Relaxed structures: Pm-3m YMg(110) on F-43m BN(110)

4 cells of YMg(110) on 9 of BN(110), with [001] along [1-1-4]; the film is strained by +0.7% and +0.7% in the plane and −0.2% along its normal. The learned potential PET-MAD placed the film on the substrate, for up to three pairs of terminations. DFT then relaxed up to 6 Å on each side of the interface, with the rest of the substrate held and the rest of the film rigid, and the same atoms of each slab alone.

The strained slab of Pm-3m YMg(110) alone (20 Mg and 20 Y atoms), relaxed in r2SCAN+rVV10:
40
Lattice="2.5531 7.2211 0 -10.2122 3.6106 0 0 0 24" pbc="T T F"
Mg -3.353 3.646 6.561
Mg -8.46 5.451 6.561
Mg -2.077 7.256 6.561
Mg -7.183 9.061 6.561
Y -1.438 0.938 6.806
Y -6.545 2.743 6.806
Y -0.162 4.548 6.806
Y -5.268 6.354 6.806
Y -3.992 1.84 9.246
Y -9.098 3.646 9.246
Y -2.715 5.451 9.246
Y -7.821 7.256 9.246
Mg -0.801 2.743 9.395
Mg -5.907 4.548 9.395
Mg 0.476 6.353 9.395
Mg -4.63 8.159 9.395
Y -1.443 0.939 12.01
Y -6.549 2.744 12.01
Mg -3.358 3.647 12.01
Y -0.166 4.549 12.01
Mg -8.464 5.452 12.01
Y -5.273 6.355 12.01
Mg -2.081 7.257 12.01
Mg -7.187 9.062 12.01
Mg -0.797 2.744 14.638
Mg -5.904 4.549 14.638
Mg 0.479 6.354 14.638
Mg -4.627 8.16 14.638
Y -3.994 1.841 14.709
Y -9.1 3.646 14.709
Y -2.717 5.451 14.709
Y -7.823 7.256 14.709
Y -1.44 0.937 17.214
Y -6.546 2.742 17.214
Y -0.163 4.547 17.214
Y -5.269 6.353 17.214
Mg -3.351 3.647 17.364
Mg -8.457 5.452 17.364
Mg -2.074 7.258 17.364
Mg -7.18 9.063 17.364
